Relaxed surfaces of NiP3 (Im-3)

Miller indices refer to the conventional cell with roughly a = 7.8 Å. A slab's termination, or an adsorbate's site, needn't be the most stable one. Unless it was free, the lattice is the bulk crystal's, which may come from another functional.

A (110) slab (16 Ni and 48 P atoms), relaxed in r2SCAN with the first 26 atoms held:
64
Lattice="6.7514 0 0 -2.2505 12.7305 0 0 0 25.005" pbc="T T F"
Ni 5.626 1.591 10.922
P 5.461 3.861 10.913
Ni 3.376 4.774 10.922
P 1.291 5.686 10.931
Ni 1.125 7.957 10.922
P 0.96 10.227 10.913
Ni -1.125 11.139 10.922
P 3.541 12.052 10.931
P 2.243 0.225 11.717
P 0.96 2.04 11.717
P 4.493 6.59 11.717
P 3.21 8.405 11.717
P 0.008 4.779 12.502
P 2.258 11.145 12.502
P 4.508 1.811 12.892
P 3.21 3.647 12.892
P 0.008 8.176 12.892
P -1.291 10.012 12.892
Ni 3.376 0 13.678
Ni 1.125 3.183 13.678
Ni -1.125 6.365 13.678
Ni 3.376 9.548 13.678
P 5.791 2.718 14.464
P 4.493 4.554 14.464
P 1.291 9.084 14.464
P -0.008 10.919 14.464
P 5.283 0.373 7.227
P 1.892 1.344 7.221
P 2.153 4.923 7.316
P 4.213 11.222 7.374
P 0.765 6.651 7.458
Ni 3.315 0.061 8.314
Ni 1.174 3.117 8.317
Ni 5.62 6.268 8.419
Ni 3.278 9.577 8.405
P -0.094 1.335 8.698
P -1.055 12.237 8.712
P 3.482 5.845 8.815
P 2.175 7.703 8.821
P 0.004 4.696 9.277
P 2.175 11.165 9.271
P -0.946 7.549 10.135
P 4.543 9.343 10.134
P 3.581 1.167 10.152
P 2.298 2.976 10.155
P 2.168 1.526 14.865
P 4.426 7.902 14.942
P 1.302 4.338 15.664
P -0.038 6.103 15.725
P 3.536 10.659 15.705
P 2.235 12.48 15.709
Ni 5.528 1.585 16.308
Ni 3.397 4.682 16.311
P 3.011 6.856 16.293
Ni 1.072 7.951 16.265
Ni -1.121 11.083 16.301
P 0.764 0.578 16.447
P -0.985 8.857 16.508
P 3.408 2.449 16.568
P -0.002 3.25 17.145
P 2.156 9.697 17.193
P 0.889 11.487 17.205
P 5.425 5.169 17.304
P 1.764 1.856 17.988

A (310) slab (20 Ni and 60 P atoms), relaxed in r2SCAN:
80
Lattice="7.7958 0 0 -3.8979 12.3263 0 0 0 26.3063" pbc="T T F"
P -1.097 8.659 7.775
P 1.158 8.656 7.764
P -0.146 0.644 7.877
P 3.926 4.809 7.897
P 2.849 1.796 8.097
Ni 2.001 3.772 8.337
P 4.999 1.685 8.384
Ni 5.809 3.752 8.426
P 1.039 5.697 8.361
P 3.906 6.909 8.364
P -1.015 5.65 8.492
P 1.223 10.764 8.483
P 0 2.763 8.615
P -0.944 10.649 8.62
Ni 1.826 0.103 8.805
Ni -1.946 7.351 9.528
Ni 1.948 7.353 9.509
P 3.807 12.276 9.945
P 2.757 3.83 10.378
P 4.999 3.868 10.419
P 4.992 0.868 10.474
P 0.01 7.91 10.487
P 2.777 0.777 10.642
Ni 1.976 11.073 10.65
P -0.023 2.065 10.809
P -2.789 8.969 10.834
P 2.79 8.978 10.807
Ni -1.917 11.001 10.8
P 2.75 5.969 11.071
P 4.991 5.996 11.095
P 0.037 10.074 11.157
Ni 1.925 2.442 11.949
Ni 5.835 2.464 11.953
P -0.01 7.215 12.599
P -2.809 11.282 12.801
P 2.738 11.291 12.792
P 3.894 2.965 13.008
P 2.774 8.272 12.964
P 4.993 8.271 12.985
Ni 1.934 6.157 13.147
Ni 5.832 6.169 13.159
P -1.124 4.054 13.343
P 1.096 4.056 13.322
P -0.004 9.361 13.298
P 1.089 1.044 13.506
P 6.636 1.036 13.514
P 3.888 5.111 13.707
Ni -1.973 9.884 14.358
Ni 1.937 9.862 14.354
P 3.935 2.253 15.149
P 1.093 6.33 15.212
P -1.147 6.357 15.235
Ni 1.981 1.325 15.506
P 6.688 3.349 15.499
P 1.109 3.358 15.472
P 3.875 10.261 15.497
Ni 5.874 1.253 15.656
P -1.121 11.549 15.664
P 3.908 4.416 15.819
P 1.094 11.458 15.832
P -1.14 8.496 15.929
P 1.101 8.458 15.887
P 7.705 0.05 16.361
Ni 1.952 4.975 16.778
Ni 5.846 4.973 16.797
Ni -2.072 12.223 17.501
P 2.954 1.677 17.686
P 3.898 9.563 17.692
P 5.12 1.563 17.823
P 2.883 6.677 17.815
P 0.008 5.417 17.942
P 4.937 6.63 17.945
Ni 1.911 8.574 17.88
P 1.101 10.642 17.923
Ni -1.897 8.554 17.969
P -1.049 10.53 18.21
P 0.028 7.517 18.409
P 3.752 11.682 18.429
P 2.801 3.667 18.531
P 5.056 3.67 18.543

A (301) slab (20 Ni and 60 P atoms), relaxed in r2SCAN with the first 32 atoms held:
80
Lattice="7.7958 0 0 3.8979 12.3263 0 0 0 26.8403" pbc="T T F"
Ni 5.847 8.628 11.043
Ni 9.745 8.628 11.043
P 3.898 11.792 11.229
P 7.796 7.573 11.561
P 2.787 5.097 11.921
P 5.009 5.097 11.921
P 1.124 2.114 12.097
P 6.672 2.114 12.097
Ni 1.949 0 12.276
Ni 5.847 0 12.276
P 6.672 10.212 12.455
P 8.92 10.212 12.455
P 2.787 7.23 12.631
P 5.009 7.23 12.631
P 7.796 4.754 12.991
P 3.898 0.534 13.323
Ni 1.949 3.698 13.509
Ni 5.847 3.698 13.509
P 7.796 6.862 13.694
P 3.898 2.642 14.026
P 1.111 0.166 14.386
P 6.685 0.166 14.386
P 6.672 9.51 14.563
P 8.92 9.51 14.563
Ni 5.847 7.396 14.741
Ni 9.745 7.396 14.741
P 2.774 5.282 14.92
P 5.022 5.282 14.92
P 1.111 2.299 15.097
P 6.685 2.299 15.097
P 7.796 12.149 15.456
P 3.898 7.93 15.789
P 1.088 2.49 7.103
P 6.707 2.49 7.103
P 6.698 4.668 7.673
P 8.894 4.668 7.673
P 3.898 2.076 8.548
P 3.898 10.275 8.455
Ni 1.889 1.229 8.753
Ni 5.907 1.229 8.753
P 7.796 0.064 9.047
P 3.898 4.029 9.224
P 6.619 10 9.357
P 8.972 10 9.357
P 2.825 7.03 9.605
P 4.971 7.03 9.605
Ni 1.956 4.902 9.86
Ni 5.839 4.902 9.86
P 1.108 2.855 9.982
P 6.688 2.855 9.982
P 6.685 12.08 10.14
P 8.907 12.08 10.14
P 3.898 9.652 10.553
P 7.796 5.465 10.831
Ni 5.844 11.126 15.957
Ni 9.748 11.126 15.957
P 3.898 1.922 16.247
P 3.898 10.063 16.498
P 6.678 7.602 16.794
P 8.914 7.602 16.794
Ni 1.905 2.475 17.091
Ni 5.89 2.475 17.091
P 2.753 4.54 17.138
P 5.043 4.54 17.138
P 1.154 0.376 17.523
P 6.642 0.376 17.523
P 6.676 9.74 17.51
P 8.916 9.74 17.51
P 7.796 3.164 17.947
P 3.898 7.168 17.959
Ni 5.91 6.24 18.291
Ni 9.682 6.24 18.291
P 7.796 5.161 18.584
P 3.898 9.318 18.664
Ni 5.825 9.774 19.462
Ni 9.767 9.774 19.462
P 5.003 11.817 19.551
P 10.589 11.817 19.551
P 6.732 7.784 19.723
P 8.86 7.784 19.723
